Relaxed structures: Pnma LaGaO3(100) on I-42m Cu2ZnGeS4(110)

2 cells of LaGaO3(100) on 2 of Cu2ZnGeS4(110), with [010] along [1-10]; the film is strained by −4.0% and −4.2% in the plane and +3.7% along its normal. The learned potential PET-MAD placed the film on the substrate, for up to three pairs of terminations. DFT then relaxed up to 6 Å on each side of the interface, with the rest of the substrate held and the rest of the film rigid, and the same atoms of each slab alone.

The interface (24 Cu, 28 Ga, 12 Ge, 28 La, 84 O, 48 S and 12 Zn atoms), relaxed in r2SCAN+rVV10:
236
Lattice="4.2816 6.0871 0 -8.6539 6.0871 0 0 0 57.6" pbc="T T F"
S -7.702 5.562 7.23
S -1.234 5.562 7.23
Cu -0.775 3.652 7.962
Cu -2.962 9.739 7.962
S -4.364 5.486 9.066
S 2.104 5.486 9.066
Ge -2.177 6.004 9.12
Ge -4.363 12.091 9.12
S -0.021 2.22 9.319
S -2.207 8.307 9.319
Zn -4.537 3.352 9.724
Zn 1.931 3.352 9.724
S -7.574 5.361 11.044
S -1.106 5.361 11.044
Cu -5.37 5.988 11.034
Cu 1.097 5.988 11.034
Cu -1.104 3.1 11.146
Cu -3.29 9.187 11.146
S -5.399 8.328 11.211
S 1.069 8.328 11.211
Zn 0 0 12.986
S 0.002 2.342 12.986
Ge -4.327 3.043 12.986
Ge 2.141 3.044 12.986
S -4.389 5.294 12.986
S 2.079 5.294 12.986
Zn -2.186 6.087 12.986
S -2.184 8.429 12.986
S -3.226 2.269 14.791
Cu -1.093 3.043 14.847
Cu -5.42 6.087 14.847
Cu 1.048 6.087 14.847
S -5.413 8.357 14.791
Cu -3.279 9.131 14.847
S -7.553 5.313 14.902
S -1.086 5.313 14.902
Ge 0 0 16.707
S -0.062 2.25 16.707
Zn -4.327 3.044 16.707
Zn 2.141 3.044 16.707
S -4.325 5.385 16.707
S 2.143 5.385 16.707
Ge -2.186 6.087 16.707
S -2.248 8.337 16.707
S -7.553 5.313 18.512
S -1.086 5.313 18.512
S -3.226 2.269 18.624
Cu -1.093 3.043 18.568
Cu -5.42 6.087 18.568
Cu 1.048 6.087 18.568
S -5.413 8.357 18.624
Cu -3.279 9.131 18.568
Zn 0 0 20.428
S 0.002 2.342 20.428
Ge -4.327 3.044 20.428
Ge 2.141 3.044 20.428
S -4.389 5.294 20.428
S 2.079 5.294 20.428
Zn -2.186 6.087 20.428
S -2.184 8.429 20.428
S -3.226 2.269 22.233
S -5.413 8.357 22.233
Cu -1.093 3.043 22.289
S -7.553 5.313 22.345
S -1.086 5.313 22.345
Cu -5.42 6.087 22.289
Cu 1.048 6.087 22.289
Cu -3.279 9.131 22.289
Ge -0.002 0.011 24.126
Zn -4.329 3.059 24.149
S 2.133 5.408 24.147
Ge -2.2 6.091 24.122
S -0.068 2.27 24.193
Zn 2.143 3.062 24.15
S -4.346 5.406 24.157
S -2.256 8.349 24.182
S -7.559 5.317 25.941
S -1.101 5.31 25.936
Cu -5.455 6.171 25.999
Cu 0.993 6.181 25.961
S -5.379 8.433 26.046
S -3.22 2.353 26.056
Cu -1.026 2.97 26.169
Cu -3.183 9.07 26.161
Zn -0.308 0.29 27.409
Zn -2.44 6.426 27.403
S 1.959 5.359 27.848
Ge -4.239 3.116 27.946
S -4.474 5.413 27.912
Ge -6.429 9.163 27.914
S 0.08 2.415 28.1
S -2.12 8.559 28.107
Cu -3.971 6.838 29.479
S -2.89 2.633 29.573
Cu 2.233 6.626 29.555
S -5.252 8.668 29.663
O 3.203 6.65 31.213
O -3.128 6.853 31.211
O 1.125 3.901 31.278
O -1.183 9.751 31.3
La 0.951 1.68 31.629
La -3.455 4.597 31.81
O -5.559 6.187 32.053
O 0.52 6.453 32.122
O -1.184 3.05 32.223
O -3.763 9.442 32.291
Ga -0.127 4.673 32.407
Ga 1.971 7.629 32.386
Ga -4.469 7.699 32.374
Ga -2.354 10.712 32.393
La 2.964 4.679 32.498
La -1.374 7.791 32.492
O -1.65 5.347 33.434
O -7.801 5.844 33.399
O -6.019 8.395 33.425
O -3.488 2.746 33.475
O 0.776 4.277 34.03
O 2.646 6.895 33.987
O -3.568 7.257 33.978
O -1.651 10.029 34.028
La -1.382 3.214 34.91
La -5.728 6.287 34.907
O -1.098 7.57 35.048
O -5.379 10.584 35.047
Ga -4.545 3.197 35.148
Ga 1.905 3.172 35.138
Ga -2.418 6.205 35.134
Ga 4.068 6.227 35.114
O 0.569 1.847 35.275
O -3.752 4.896 35.275
La 0.848 6.209 35.436
La -3.458 9.231 35.416
O -3.198 2.522 36.403
O -1.328 5.164 36.39
O -7.519 5.561 36.388
O -5.66 8.21 36.393
O 1.135 4.048 36.773
O 2.971 6.672 36.758
O -3.198 7.094 36.764
O -1.351 9.713 36.777
La 0.895 1.623 37.827
La -3.432 4.667 37.827
O 0.562 6.403 37.937
O -3.765 9.447 37.937
Ga -0.239 4.696 38.009
Ga -4.566 7.74 38.009
Ga 1.902 7.739 38.009
Ga -2.425 10.783 38.009
O -1.04 2.989 38.082
O -5.367 6.032 38.082
La 2.955 4.729 38.189
La -1.371 7.772 38.189
O -3.432 2.703 39.276
O -1.589 5.335 39.276
O -7.759 5.746 39.276
O -5.916 8.378 39.276
O 0.872 4.225 39.588
O 2.716 6.854 39.586
O -3.455 7.268 39.588
O -1.611 9.898 39.586
La -1.35 3.207 40.676
La -5.677 6.25 40.676
O -1.062 7.554 40.782
O -5.389 10.597 40.782
O 0.585 1.839 40.928
Ga 1.925 3.174 40.854
O -3.742 4.882 40.928
Ga -2.402 6.217 40.854
Ga 4.066 6.218 40.853
Ga -0.261 9.262 40.853
La 0.874 6.188 41.037
La -3.454 9.231 41.037
O -3.195 2.542 42.126
O -1.349 5.169 42.125
O -7.522 5.585 42.126
O -5.676 8.212 42.125
O 1.112 4.061 42.433
O 2.952 6.692 42.429
O -3.215 7.104 42.433
O -1.375 9.736 42.429
La 0.895 1.623 43.52
La -3.432 4.667 43.52
O 0.562 6.403 43.63
O -3.765 9.447 43.63
Ga -0.239 4.696 43.702
Ga -4.566 7.74 43.702
Ga 1.902 7.739 43.702
Ga -2.425 10.783 43.702
O -1.04 2.989 43.775
O -5.367 6.032 43.775
La 2.955 4.729 43.882
La -1.371 7.772 43.882
O -3.432 2.703 44.969
O -1.589 5.335 44.969
O -7.759 5.746 44.969
O -5.916 8.378 44.969
O 0.872 4.226 45.272
O 2.726 6.853 45.268
O -3.455 7.27 45.272
O -1.601 9.897 45.268
La -1.334 3.194 46.331
La -5.661 6.238 46.331
O -1.077 7.562 46.517
O -5.404 10.606 46.517
O 0.609 1.825 46.595
Ga 1.92 3.176 46.555
O -3.718 4.869 46.595
Ga -2.407 6.219 46.555
Ga 4.064 6.224 46.557
Ga -0.263 9.267 46.557
La 0.906 6.168 46.754
La -3.421 9.212 46.754
O -3.19 2.458 47.748
O -1.267 5.189 47.745
O -7.517 5.502 47.748
O -5.595 8.232 47.745
O 2.964 6.755 48.15
O -1.363 9.798 48.15
O 1.05 4.029 48.153
O -3.277 7.073 48.153
La 0.879 1.638 49.236
La -3.448 4.682 49.236
Ga -2.475 1.777 49.389
Ga -0.386 4.746 49.387
Ga -6.803 4.821 49.389
Ga -4.713 7.79 49.387
La 2.99 4.703 49.61
La -1.337 7.746 49.61
O -1.014 2.969 49.672
O -5.341 6.012 49.672
O 0.908 6.167 49.67
O -3.419 9.211 49.67
O -3.766 2.713 50.416
O -1.703 5.641 50.415
O -8.093 5.757 50.416
O -6.03 8.684 50.415

The strained slab of Pnma LaGaO3(100) alone (28 Ga, 28 La and 84 O atoms), relaxed in r2SCAN+rVV10:
140
Lattice="4.2816 6.0871 0 -8.6539 6.0871 0 0 0 33.6" pbc="T T F"
O 1.23 3.774 7.237
O 3.285 6.694 7.237
O -3.097 6.818 7.237
O -1.042 9.738 7.237
La 0.912 1.631 7.886
La -3.415 4.675 7.886
O -1.33 3.208 7.976
O -5.657 6.252 7.976
O 0.555 6.432 7.997
O -3.772 9.476 7.997
Ga -0.079 4.654 8.275
Ga 2.014 7.629 8.275
Ga -4.406 7.698 8.275
Ga -2.313 10.672 8.275
La 2.987 4.721 8.421
La -1.34 7.764 8.421
O -3.436 2.682 9.449
O -1.546 5.368 9.449
O -7.763 5.725 9.449
O -5.873 8.412 9.449
O 0.801 4.236 9.918
O 2.704 6.942 9.918
O -3.526 7.28 9.918
O -1.623 9.986 9.918
La -1.37 3.236 10.872
La -5.697 6.279 10.872
O -1.073 7.577 11.045
O -5.4 10.621 11.045
Ga -0.201 0.145 11.08
O 0.602 1.849 11.14
Ga -4.528 3.189 11.08
Ga 1.934 3.181 11.082
O -3.725 4.892 11.14
Ga -2.393 6.225 11.082
La 0.865 6.213 11.337
La -3.462 9.256 11.337
O -1.334 5.175 12.349
O -5.66 8.218 12.349
O -3.184 2.547 12.351
O -7.511 5.59 12.351
O 1.121 4.055 12.697
O 2.982 6.706 12.696
O -3.206 7.099 12.697
O -1.345 9.75 12.696
La 0.901 1.639 13.762
La -3.426 4.683 13.762
Ga -0.234 4.712 13.944
O 0.567 6.42 13.872
Ga -4.561 7.756 13.944
Ga 1.908 7.756 13.944
O -3.76 9.463 13.872
Ga -2.419 10.799 13.944
O -1.035 3.005 14.016
O -5.362 6.048 14.016
La 2.961 4.745 14.124
La -1.366 7.789 14.124
O -3.427 2.719 15.211
O -1.583 5.351 15.21
O -7.754 5.762 15.211
O -5.91 8.395 15.21
O 0.877 4.241 15.522
O 2.721 6.871 15.521
O -3.45 7.285 15.522
O -1.606 9.914 15.521
La -1.345 3.223 16.611
La -5.671 6.267 16.611
O -1.057 7.57 16.717
O -5.384 10.614 16.717
Ga 1.93 3.19 16.789
Ga -2.397 6.234 16.789
Ga 4.071 6.234 16.788
Ga -0.256 9.278 16.788
O 0.59 1.855 16.862
O -3.737 4.898 16.862
La 0.879 6.204 16.971
La -3.448 9.248 16.971
O -3.189 2.558 18.061
O -1.344 5.185 18.06
O -7.516 5.602 18.061
O -5.671 8.229 18.06
O 1.118 4.077 18.367
O 2.957 6.708 18.364
O -3.21 7.12 18.367
O -1.37 9.752 18.364
La 0.901 1.639 19.455
La -3.426 4.683 19.455
Ga -0.234 4.712 19.637
O 0.567 6.42 19.565
Ga -4.561 7.756 19.637
Ga 1.908 7.756 19.637
O -3.76 9.463 19.565
Ga -2.419 10.799 19.637
O -1.035 3.005 19.709
O -5.362 6.048 19.709
La 2.961 4.745 19.817
La -1.366 7.789 19.817
O -3.427 2.719 20.904
O -1.583 5.351 20.904
O -7.754 5.762 20.904
O -5.91 8.395 20.904
O 0.877 4.242 21.207
O 2.731 6.869 21.203
O -3.45 7.286 21.207
O -1.596 9.913 21.203
La -1.328 3.21 22.266
La -5.655 6.254 22.266
Ga -0.213 0.153 22.492
O 0.615 1.841 22.53
Ga -4.54 3.196 22.492
Ga 1.925 3.192 22.49
O -3.712 4.885 22.53
Ga -2.402 6.236 22.49
O -1.072 7.578 22.451
O -5.399 10.622 22.451
La 0.912 6.185 22.689
La -3.415 9.228 22.689
O -3.185 2.474 23.683
O -1.262 5.205 23.68
O -7.512 5.518 23.683
O -5.589 8.249 23.68
O 1.055 4.046 24.088
O 2.97 6.771 24.084
O -3.272 7.089 24.088
O -1.357 9.814 24.084
La 0.885 1.654 25.171
La -3.442 4.698 25.171
Ga -2.47 1.794 25.324
Ga -6.797 4.837 25.324
Ga -0.381 4.762 25.322
Ga -4.707 7.806 25.322
La 2.995 4.719 25.545
La -1.332 7.763 25.545
O -1.009 2.985 25.607
O -5.336 6.028 25.607
O 0.913 6.183 25.605
O -3.414 9.227 25.605
O -1.698 5.657 26.35
O -6.025 8.7 26.35
O -3.76 2.73 26.351
O -8.088 5.773 26.351

The interface (24 Cu, 28 Ga, 12 Ge, 28 La, 84 O, 48 S and 12 Zn atoms), relaxed in r2SCAN+rVV10:
236
Lattice="4.2816 6.0871 0 -8.6539 6.0871 0 0 0 56" pbc="T T F"
S -7.702 5.562 6.579
S -1.234 5.562 6.579
Cu -0.775 3.652 7.311
Cu -2.962 9.739 7.311
S -4.364 5.486 8.416
S 2.104 5.486 8.416
Ge -2.177 6.004 8.47
Ge -4.363 12.091 8.47
S -0.021 2.22 8.669
S -2.207 8.307 8.669
Zn -4.537 3.352 9.074
Zn 1.931 3.352 9.074
S -7.574 5.361 10.393
S -1.106 5.361 10.393
Cu -5.37 5.988 10.383
Cu 1.097 5.988 10.383
Cu -1.104 3.1 10.495
Cu -3.29 9.187 10.495
S -5.399 8.328 10.56
S 1.069 8.328 10.56
Zn 0 0 12.336
S 0.002 2.342 12.336
Ge -4.327 3.043 12.336
Ge 2.141 3.044 12.336
S -4.389 5.294 12.336
S 2.079 5.294 12.336
Zn -2.186 6.087 12.336
S -2.184 8.429 12.336
S -3.226 2.269 14.14
S -5.413 8.357 14.14
Cu -1.093 3.043 14.196
Cu -5.42 6.087 14.196
Cu 1.048 6.087 14.196
Cu -3.279 9.131 14.196
S -7.553 5.313 14.252
S -1.086 5.313 14.252
Ge 0 0 16.057
S -0.062 2.25 16.057
Zn -4.327 3.044 16.057
Zn 2.141 3.044 16.057
S -4.325 5.385 16.057
S 2.143 5.385 16.057
Ge -2.186 6.087 16.057
S -2.248 8.337 16.057
Cu -1.093 3.043 17.917
S -7.553 5.313 17.861
S -1.086 5.313 17.861
Cu -5.42 6.087 17.917
Cu 1.048 6.087 17.917
Cu -3.279 9.131 17.917
S -3.226 2.269 17.973
S -5.413 8.357 17.973
Zn 0 0 19.778
S 0.002 2.342 19.778
Ge -4.327 3.044 19.778
Ge 2.141 3.044 19.778
S -4.389 5.294 19.778
S 2.079 5.294 19.778
Zn -2.186 6.087 19.778
S -2.184 8.429 19.778
S -3.226 2.269 21.582
Cu -1.093 3.043 21.638
Cu -5.42 6.087 21.638
Cu 1.048 6.087 21.638
S -5.413 8.357 21.582
Cu -3.279 9.131 21.638
S -7.553 5.313 21.694
S -1.086 5.313 21.694
S -0.088 2.252 23.548
Zn 2.126 3.032 23.524
S -4.311 5.379 23.453
S 2.115 5.375 23.489
Ge -2.169 6.075 23.51
Ge 4.244 6.086 23.458
Zn -0.036 9.117 23.496
S -2.254 8.339 23.551
Cu -5.511 6.29 25.147
S -7.567 5.325 25.249
S 1.118 8.293 25.344
S -1.098 5.255 25.354
Cu 1.042 6.013 25.391
S -5.455 8.499 25.481
Cu -3.264 9.094 25.471
Cu -0.967 2.918 25.586
Zn -0.221 0.304 26.784
S -4.516 5.282 26.892
Zn -2.455 6.267 26.948
Ge -0.067 9.14 27.053
S 2.087 5.33 27.318
S -2.171 8.47 27.389
Ge -6.357 9.067 27.546
S 0.093 2.404 27.562
Cu -5.655 5.792 28.68
Cu 1.973 6.973 28.675
S -3.138 2.978 28.831
S -4.957 7.896 28.848
O -6.114 4.638 30.117
O -2.434 6.298 30.212
O 1.699 3.45 30.326
O -1.563 1.268 30.433
O 0.177 6.753 30.945
La -2.171 8.454 30.935
O -4.295 10.063 30.996
Ga -5.485 8.573 31.181
Ga -3.071 2.208 31.35
Ga -7.398 5.326 31.386
La -4.212 5.361 31.363
Ga -1.137 5.534 31.389
La 0.078 2.386 31.505
O -2.118 3.901 31.514
La 2.206 5.351 31.509
O -6.577 7.004 31.489
O -4.084 7.646 32.324
O -0.255 9.072 32.39
O 0.129 4.58 32.649
O 4.224 6.063 32.744
O -6.509 4.688 32.898
O -2.261 1.708 33.008
O -1.807 6.297 32.987
O -6.125 9.248 32.999
O -4.056 5.284 33.935
O 0.27 2.248 34.111
Ga -5.33 3.853 34.116
La -2.055 3.895 34.136
La -6.417 6.899 34.074
Ga -3.156 6.988 34.104
Ga -1.013 0.836 34.219
Ga 1.204 3.896 34.212
O 2.038 5.54 34.339
La 0.063 6.938 34.313
La -4.233 9.991 34.29
O -2.287 8.593 34.442
O -0.163 4.53 35.449
O -4.524 7.555 35.361
O -4.249 3.042 35.549
O -6.205 4.915 35.545
O -1.891 1.856 35.595
O -4.352 12.138 35.645
O 2.256 3.351 35.79
O -2.108 6.36 35.764
La 0.102 2.392 36.828
La -4.225 5.436 36.828
O 0.389 6.742 36.938
O -3.938 9.786 36.938
Ga -3.091 2.363 37.01
Ga -7.418 5.406 37.01
Ga -0.951 5.406 37.01
Ga -5.278 8.45 37.01
O -2.29 4.07 37.082
O -6.617 7.113 37.082
La 2.323 5.373 37.19
La -2.004 8.417 37.19
O -1.741 1.724 38.276
O 0.102 4.356 38.277
O -6.068 4.768 38.276
O -4.225 7.399 38.277
O -1.764 6.291 38.587
O 0.08 8.921 38.588
O -6.091 9.335 38.587
O -4.247 11.965 38.588
La -1.98 3.852 39.677
La -6.307 6.896 39.677
O 2.014 5.592 39.783
O -2.313 8.636 39.783
Ga -0.928 0.841 39.855
O 0.412 2.177 39.928
Ga -5.255 3.885 39.855
Ga 1.213 3.884 39.854
O -3.915 5.22 39.928
Ga -3.114 6.928 39.854
La 0.078 6.958 40.038
La -4.249 10.002 40.038
O -1.981 1.89 41.126
O -0.135 4.517 41.127
O -6.308 4.933 41.126
O -4.463 7.56 41.127
O 2.326 3.41 41.43
O 4.166 6.042 41.433
O -2 6.453 41.43
O -0.161 9.085 41.433
La 0.102 2.392 42.521
La -4.225 5.436 42.521
O 0.389 6.742 42.631
O -3.938 9.786 42.631
Ga -3.091 2.363 42.703
Ga -7.418 5.406 42.703
Ga -0.951 5.406 42.703
Ga -5.278 8.45 42.703
O -2.29 4.07 42.776
O -6.617 7.113 42.776
La 2.323 5.373 42.883
La -2.004 8.417 42.883
O -1.741 1.724 43.969
O 0.102 4.356 43.97
O -6.068 4.768 43.969
O -4.225 7.399 43.97
O 0.065 8.95 44.186
O -4.262 11.993 44.186
O -1.771 6.266 44.285
O -6.098 9.309 44.285
La -2.01 3.829 45.413
La -6.337 6.872 45.413
Ga -0.903 0.86 45.53
Ga -5.23 3.904 45.53
Ga 1.223 3.88 45.537
O 2.073 5.572 45.492
Ga -3.104 6.923 45.537
O -2.254 8.616 45.492
O 0.399 2.212 45.621
O -3.928 5.256 45.621
La 0.098 6.947 45.658
La -4.229 9.99 45.658
O -0.103 4.645 46.694
O -4.43 7.688 46.694
O -4.186 2.947 46.802
O -8.513 5.991 46.802
O -1.907 1.718 47.036
O -6.234 4.762 47.036
O 2.337 3.358 47.209
O -1.99 6.401 47.209
La 0.171 2.416 48.314
La -4.156 5.459 48.314
Ga -3.273 2.557 48.4
Ga -0.769 5.317 48.359
La 2.294 5.504 48.393
Ga -7.6 5.601 48.4
Ga -5.096 8.36 48.359
La -2.033 8.548 48.393
O -2.082 3.983 48.562
O 0.269 6.927 48.563
O -6.409 7.027 48.562
O -4.058 9.97 48.563
O 0.516 4.382 49.402
O -3.811 7.426 49.402
O -0.265 0.421 49.455
O -4.592 3.465 49.455

The strained slab of Pnma LaGaO3(100) alone (28 Ga, 28 La and 84 O atoms), relaxed in r2SCAN+rVV10:
140
Lattice="4.2816 6.0871 0 -8.6539 6.0871 0 0 0 33.6" pbc="T T F"
O -1.64 1.305 7.216
O -5.967 4.349 7.216
O 1.876 3.354 7.258
O -2.451 6.397 7.258
O 0.14 6.831 8.041
O -4.187 9.875 8.041
O -2.163 3.884 8.192
O -6.49 6.927 8.192
Ga -2.967 2.179 8.266
La 0.095 2.289 8.274
Ga -7.294 5.222 8.266
La -4.231 5.332 8.274
La 2.223 5.356 8.289
Ga -1.152 5.5 8.302
La -2.104 8.4 8.289
Ga -5.479 8.544 8.302
O 0.119 4.463 9.432
O -4.208 7.507 9.432
O -0.065 9.099 9.526
O -4.391 12.143 9.526
O -2.113 1.728 9.888
O -6.441 4.771 9.888
O -1.8 6.172 9.975
O -6.127 9.215 9.975
La -2.046 3.848 11.013
La -6.373 6.891 11.013
Ga -0.969 0.812 11.104
O 0.316 2.207 11.059
Ga -5.296 3.856 11.104
Ga 1.188 3.885 11.108
O -4.011 5.251 11.059
O 2.044 5.529 11.12
Ga -3.139 6.929 11.108
O -2.283 8.573 11.121
La 0.103 6.944 11.222
La -4.224 9.988 11.222
O -0.164 4.538 12.339
O -4.492 7.581 12.339
O -1.898 1.823 12.506
O -6.225 4.867 12.506
O -0.033 9.062 12.549
O -4.36 12.106 12.549
O 2.259 3.378 12.724
O -2.069 6.421 12.724
La 0.106 2.386 13.764
La -4.221 5.429 13.764
Ga -3.086 2.356 13.946
Ga -7.413 5.4 13.946
Ga -0.946 5.4 13.946
O 0.394 6.736 13.874
Ga -5.273 8.443 13.946
O -3.933 9.779 13.874
O -2.285 4.063 14.018
O -6.612 7.107 14.018
La 2.328 5.367 14.126
La -1.999 8.411 14.126
O -1.737 1.718 15.212
O 0.107 4.349 15.213
O -6.064 4.761 15.212
O -4.22 7.393 15.213
O -1.76 6.285 15.523
O 0.085 8.915 15.524
O -6.087 9.328 15.523
O -4.242 11.958 15.524
La -1.976 3.845 16.613
La -6.303 6.889 16.613
O 2.019 5.586 16.719
O -2.308 8.629 16.719
Ga -0.923 0.835 16.791
Ga -5.25 3.878 16.791
Ga 1.218 3.878 16.79
Ga -3.109 6.921 16.79
O 0.417 2.17 16.864
O -3.91 5.214 16.864
La 0.083 6.951 16.973
La -4.244 9.995 16.973
O -1.976 1.883 18.061
O -0.131 4.51 18.063
O -6.303 4.927 18.061
O -4.458 7.554 18.063
O 2.331 3.404 18.366
O 4.171 6.035 18.369
O -1.996 6.447 18.366
O -0.156 9.079 18.369
La 0.106 2.386 19.457
La -4.221 5.429 19.457
Ga -3.086 2.356 19.639
Ga -7.413 5.4 19.639
Ga -0.946 5.4 19.639
O 0.394 6.736 19.567
Ga -5.273 8.443 19.639
O -3.933 9.779 19.567
O -2.285 4.063 19.711
O -6.612 7.107 19.711
La 2.328 5.367 19.819
La -1.999 8.411 19.819
O -1.737 1.718 20.905
O 0.107 4.349 20.906
O -6.064 4.761 20.905
O -4.22 7.393 20.906
O 0.07 8.943 21.122
O -4.257 11.987 21.122
O -1.766 6.259 21.221
O -6.093 9.303 21.221
La -2.005 3.822 22.349
La -6.332 6.866 22.349
O 2.078 5.566 22.428
O -2.249 8.609 22.428
Ga -0.898 0.854 22.466
Ga -5.225 3.897 22.466
Ga 1.228 3.873 22.473
Ga -3.099 6.917 22.473
O 0.404 2.206 22.557
O -3.923 5.249 22.557
La 0.103 6.94 22.594
La -4.224 9.984 22.594
O -0.098 4.638 23.63
O -4.425 7.682 23.63
O -4.181 2.941 23.738
O -8.508 5.985 23.738
O -1.903 1.712 23.972
O -6.229 4.755 23.972
O 2.342 3.351 24.145
O -1.985 6.395 24.145
La 0.176 2.409 25.249
La -4.151 5.453 25.249
Ga -3.269 2.551 25.336
Ga -0.764 5.31 25.295
La 2.299 5.498 25.329
Ga -7.596 5.594 25.336
Ga -5.091 8.354 25.295
La -2.028 8.541 25.329
O -2.078 3.977 25.498
O 0.273 6.92 25.499
O -6.405 7.02 25.498
O -4.054 9.964 25.499
O 0.521 4.376 26.337
O -3.806 7.419 26.337
O -0.261 0.415 26.391
O -4.588 3.458 26.391
